Relaxed structures: Pm-3n Nb3Au(111) on P63mc ZnS(0001)A [4H polytype]

1 cell of Nb3Au(111) on 4 of ZnS(0001)A, with [01-1] along [11-20]; the film is strained by +3.2% and +3.2% in the plane and −4.4% along its normal. The learned potential PET-MAD placed the film on the substrate, for up to three pairs of terminations. DFT then relaxed up to 6 Å on each side of the interface, with the rest of the substrate held and the rest of the film rigid, and the same atoms of each slab alone.

The interface (8 Au, 24 Nb, 32 S and 32 Zn atoms), relaxed in r2SCAN+rVV10:
96
Lattice="7.5918 0 0 -3.7959 6.5747 0 0 0 50.4" pbc="T T F"
S -1.9 3.336 7.685
S -3.764 6.56 7.683
S -0.039 6.561 7.685
Zn -0.384 1.977 8.614
Zn 4.178 1.977 8.614
Zn -1.901 5.486 8.572
Zn 1.894 5.923 8.616
S 0.001 2.197 10.885
S 3.793 2.196 10.885
S -1.899 5.483 10.926
S 1.897 5.48 10.887
Zn -1.899 3.304 11.678
Zn 1.897 3.291 11.663
Zn -3.784 6.572 11.678
Zn -0.013 6.571 11.678
S 0 0 14.002
S 3.796 0 14.002
S -1.898 3.287 14.002
S 1.898 3.287 14.002
Zn 1.898 1.096 14.781
Zn 5.694 1.096 14.781
Zn 0 4.383 14.781
Zn 3.796 4.383 14.781
S 1.898 1.096 17.111
S 5.694 1.096 17.111
S 0 4.383 17.111
S 3.796 4.383 17.111
Zn 0 0 17.891
Zn 3.796 0 17.891
Zn -1.898 3.287 17.891
Zn 1.898 3.287 17.891
S 0 0 20.214
S 3.796 0 20.214
S -1.898 3.287 20.214
S 1.898 3.287 20.214
Zn 0 2.192 20.993
Zn 3.796 2.192 20.993
Zn -1.898 5.479 20.993
Zn 1.898 5.479 20.993
S 0 2.192 23.324
S 3.796 2.192 23.324
S -1.898 5.479 23.324
S 1.898 5.479 23.324
Zn 0 0 24.103
Zn 3.796 0 24.103
Zn -1.898 3.287 24.103
Zn 1.898 3.287 24.103
S 0.019 0.022 26.418
S 5.729 3.193 26.403
S 1.891 3.362 26.436
S -0.034 6.57 26.454
Zn 3.887 4.384 27.101
Zn 1.888 1.169 27.17
Zn 5.69 1.022 27.266
Zn -0.074 4.379 27.268
S 4.157 4.469 29.357
S 1.829 1.426 29.546
S 5.727 0.826 29.619
S -0.139 4.322 29.615
Zn 2.055 3.776 29.902
Zn 3.571 0 30.15
Zn -3.586 6.544 30.734
Zn 5.231 2.812 30.818
S 2.856 4.299 32.117
Nb 2.224 1.402 32.201
Nb 5.113 0.341 32.342
Nb -1.062 4.934 32.293
Au -0.456 2.233 32.866
Nb 4.197 2.705 33.517
Nb -3.28 5.973 33.462
Nb 1.209 4.525 33.782
Au 3.215 0.088 34.506
Nb 6.119 0.542 35.022
Nb -1.54 3.899 35.043
Nb 1.32 2.177 35.081
Au 3.244 4.385 35.829
Nb 1.255 0.012 36.524
Nb 4.219 1.712 36.54
Nb 0.39 4.899 36.574
Au -0.572 2.215 37.261
Nb 2.232 2.664 37.969
Nb -2.372 4.415 37.964
Nb 2.215 6.13 37.966
Au 3.226 0.016 38.707
Nb 0.413 0.547 39.473
Nb 5.084 2.194 39.472
Nb 0.376 3.893 39.474
Au 3.224 4.404 39.901
Nb 2.341 1.808 40.863
Nb -1.683 4.936 40.864
Nb 1.411 6.464 40.864
Au -0.573 2.209 41.615
Nb 4.288 2.958 42.089
Nb 1.436 4.203 42.088
Nb 3.93 6.041 42.091
Au 3.218 0.018 42.769

The strained slab of Pm-3n Nb3Au(111) alone (8 Au and 24 Nb atoms), relaxed in r2SCAN+rVV10:
32
Lattice="7.5918 0 0 -3.7959 6.5747 0 0 0 24" pbc="T T F"
Nb 4.938 0.348 6.799
Nb 2.1 1.365 6.798
Nb -1.166 4.976 6.803
Au -0.571 2.232 7.207
Nb 4.086 2.684 8.027
Nb 1.291 4.551 8.026
Nb -3.292 6.04 8.025
Au 3.225 0.041 8.97
Nb 6.066 0.565 9.387
Nb 1.351 2.242 9.383
Nb -1.538 3.892 9.385
Au 3.226 4.424 10.222
Nb 1.245 0.056 10.922
Nb 4.231 1.753 10.919
Nb 0.412 4.89 10.917
Au -0.566 2.235 11.644
Nb -2.367 4.436 12.347
Nb 2.22 6.151 12.348
Nb 2.237 2.685 12.352
Au 3.231 0.037 13.091
Nb 0.418 0.568 13.856
Nb 5.09 2.214 13.855
Nb 0.381 3.913 13.856
Au 3.229 4.425 14.284
Nb 2.346 1.829 15.246
Nb -1.678 4.957 15.247
Nb 1.416 6.485 15.247
Au -0.568 2.23 15.998
Nb 4.293 2.979 16.472
Nb 1.441 4.224 16.471
Nb 3.935 6.062 16.474
Au 3.223 0.039 17.152

The interface (8 Au, 24 Nb, 32 S and 32 Zn atoms), relaxed in r2SCAN+rVV10:
96
Lattice="7.5918 0 0 -3.7959 6.5747 0 0 0 50.4" pbc="T T F"
S 3.794 2.159 7.689
S -1.864 5.505 7.692
S 1.863 5.505 7.692
Zn 3.795 0.009 8.568
Zn 2.279 3.515 8.625
Zn 5.309 3.516 8.623
Zn 3.794 6.139 8.624
S -0.002 0.02 10.888
S 3.795 0.003 10.914
S -1.886 3.282 10.887
S 1.881 3.282 10.887
Zn 1.915 1.089 11.672
Zn 5.675 1.089 11.672
Zn -0.002 4.406 11.672
Zn 3.793 4.387 11.684
S 1.898 1.096 14.005
S 5.694 1.096 14.005
S 0 4.383 14.005
S 3.796 4.383 14.005
Zn 0 0 14.784
Zn 3.796 0 14.784
Zn -1.898 3.287 14.784
Zn 1.898 3.287 14.784
S 0 0 17.107
S 3.796 0 17.107
S -1.898 3.287 17.107
S 1.898 3.287 17.107
Zn 0 2.192 17.886
Zn 3.796 2.192 17.886
Zn -1.898 5.479 17.886
Zn 1.898 5.479 17.886
S 0 2.192 20.217
S 3.796 2.192 20.217
S -1.898 5.479 20.217
S 1.898 5.479 20.217
Zn 0 0 20.997
Zn 3.796 0 20.997
Zn -1.898 3.287 20.997
Zn 1.898 3.287 20.997
S 0 0 23.32
S 3.796 0 23.32
S -1.898 3.287 23.32
S 1.898 3.287 23.32
Zn 1.898 1.096 24.099
Zn 5.694 1.096 24.099
Zn 0 4.383 24.099
Zn 3.796 4.383 24.099
S 1.852 1.139 26.442
S 5.656 1.071 26.43
S 3.853 4.307 26.397
S 0.038 4.429 26.445
Zn 3.765 6.506 27.099
Zn -1.816 3.261 27.168
Zn 3.726 0.038 27.263
Zn 1.936 3.344 27.265
S 3.683 6.261 29.355
S -1.575 3.207 29.538
S 3.552 0.12 29.617
S 1.931 3.458 29.608
Zn 0.349 1.846 29.905
Zn 3.918 2.394 30.132
Zn -2.042 5.34 30.722
Zn 1.721 6.146 30.826
S 0.416 0.877 32.116
Nb 5.797 2.884 32.193
Nb 3.433 0.903 32.337
Nb 2.918 3.947 32.274
Au 0.276 4.778 32.86
Nb 5.95 0.519 33.509
Nb -2.672 5.353 33.458
Nb 1.424 2.197 33.783
Au 4.167 2.672 34.5
Nb 2.26 4.89 35.036
Nb -0.678 6.505 35.015
Nb -0.67 3.273 35.075
Au 0.294 0.502 35.824
Nb 5.084 0.994 36.532
Nb -2.503 4.407 36.518
Nb 2.162 2.72 36.575
Au 0.323 4.894 37.256
Nb 2.318 0.52 37.959
Nb -0.687 2.234 37.96
Nb 3.126 5.343 37.964
Au 4.12 2.695 38.702
Nb 1.307 3.226 39.468
Nb -1.613 4.872 39.467
Nb 1.27 6.572 39.468
Au 0.322 0.509 39.896
Nb 3.007 1.04 40.859
Nb 6.101 2.568 40.859
Nb 3.235 4.487 40.858
Au 0.321 4.888 41.609
Nb 6.126 0.307 42.083
Nb 1.028 2.145 42.086
Nb -2.409 5.637 42.084
Au 4.112 2.697 42.764

The interface (8 Au, 24 Nb, 32 S and 32 Zn atoms), relaxed in r2SCAN+rVV10:
96
Lattice="7.5918 0 0 -3.7959 6.5747 0 0 0 48" pbc="T T F"
S -1.9 3.336 6.615
S -3.764 6.56 6.614
S -0.039 6.561 6.616
Zn -0.384 1.977 7.544
Zn 4.178 1.977 7.545
Zn -1.901 5.486 7.502
Zn 1.894 5.923 7.546
S 0.001 2.197 9.815
S 3.793 2.196 9.816
S 1.897 5.48 9.817
S -1.899 5.483 9.857
Zn -1.899 3.304 10.608
Zn 1.897 3.291 10.593
Zn -3.784 6.572 10.608
Zn -0.013 6.571 10.608
S 0 0 12.932
S 3.796 0 12.932
S -1.898 3.287 12.932
S 1.898 3.287 12.932
Zn 1.898 1.096 13.711
Zn 5.694 1.096 13.711
Zn 0 4.383 13.711
Zn 3.796 4.383 13.711
S 1.898 1.096 16.042
S 5.694 1.096 16.042
S 0 4.383 16.042
S 3.796 4.383 16.042
Zn 0 0 16.821
Zn 3.796 0 16.821
Zn -1.898 3.287 16.821
Zn 1.898 3.287 16.821
S 0 0 19.145
S 3.796 0 19.145
S -1.898 3.287 19.145
S 1.898 3.287 19.145
Zn 0 2.192 19.924
Zn 3.796 2.192 19.924
Zn -1.898 5.479 19.924
Zn 1.898 5.479 19.924
S 0 2.192 22.254
S 3.796 2.192 22.254
S -1.898 5.479 22.254
S 1.898 5.479 22.254
Zn 0 0 23.034
Zn 3.796 0 23.034
Zn -1.898 3.287 23.034
Zn 1.898 3.287 23.034
S 3.846 0.007 25.336
S 7.564 0.02 25.371
S 1.901 3.222 25.371
S 5.655 3.287 25.354
Zn -0.017 4.379 26.032
Zn 3.77 4.412 26.128
Zn 1.924 0.98 26.164
Zn 5.689 1.123 26.218
S 0.025 4.481 28.314
S 2.054 0.835 28.494
S 3.702 4.441 28.468
S 5.739 1.23 28.608
Zn 1.776 3.097 28.61
Zn -1.942 3.474 29.203
Zn 0.015 0.046 29.453
Zn 4.191 0.349 30.148
S 1.786 2.908 30.974
Au -0.516 4.614 30.987
Nb 6.422 1.628 31.585
Nb 1.694 0.469 31.655
Nb 2.891 5.041 31.725
Au 3.864 2.364 32.239
Nb 0.857 6.256 32.923
Nb -2.182 4.669 33.046
Nb 0.639 2.898 33.069
Au 7.401 0.226 33.841
Nb 2.666 0.75 34.361
Nb 5.546 2.412 34.445
Nb 2.624 4.071 34.427
Au -0.189 4.636 35.208
Nb 5.453 0.225 35.906
Nb 0.814 1.89 35.931
Nb 4.577 5.105 35.917
Au 3.607 2.419 36.643
Nb -1.184 2.866 37.345
Nb 1.81 4.618 37.339
Nb -1.199 6.34 37.342
Au 7.405 0.22 38.074
Nb 4.599 0.771 38.865
Nb 1.683 2.385 38.865
Nb 4.538 4.091 38.865
Au -0.188 4.611 39.246
Nb 1.731 0.061 40.279
Nb -1.013 1.978 40.278
Nb 2.501 5.211 40.276
Au 3.606 2.414 41.053
Nb 0.886 3.226 41.441
Nb -1.929 4.367 41.441
Nb 0.46 6.228 41.442

The strained slab of Pm-3n Nb3Au(111) alone (8 Au and 24 Nb atoms), relaxed in r2SCAN+rVV10:
32
Lattice="7.5918 0 0 -3.7959 6.5747 0 0 0 24" pbc="T T F"
Au -0.177 4.605 6.818
Nb 1.578 0.449 7.471
Nb 6.332 1.625 7.474
Nb 2.936 5.155 7.476
Au 3.615 2.412 7.931
Nb 0.715 2.821 8.729
Nb -2.164 4.721 8.732
Nb 0.915 6.268 8.732
Au 7.414 0.22 9.645
Nb 2.673 0.744 10.109
Nb 5.534 2.428 10.102
Nb 2.645 4.065 10.102
Au -0.178 4.602 10.906
Nb 5.446 0.232 11.632
Nb 0.819 1.92 11.629
Nb 4.592 5.082 11.627
Au 3.621 2.414 12.35
Nb 1.825 4.612 13.047
Nb -1.185 6.334 13.049
Nb -1.17 2.86 13.052
Au 7.419 0.215 13.782
Nb 4.613 0.765 14.573
Nb 1.698 2.379 14.573
Nb 4.552 4.085 14.573
Au -0.174 4.606 14.954
Nb 1.746 0.056 15.986
Nb -0.998 1.972 15.985
Nb 2.515 5.205 15.984
Au 3.62 2.409 16.761
Nb 0.9 3.22 17.148
Nb -1.914 4.362 17.148
Nb 0.474 6.223 17.15
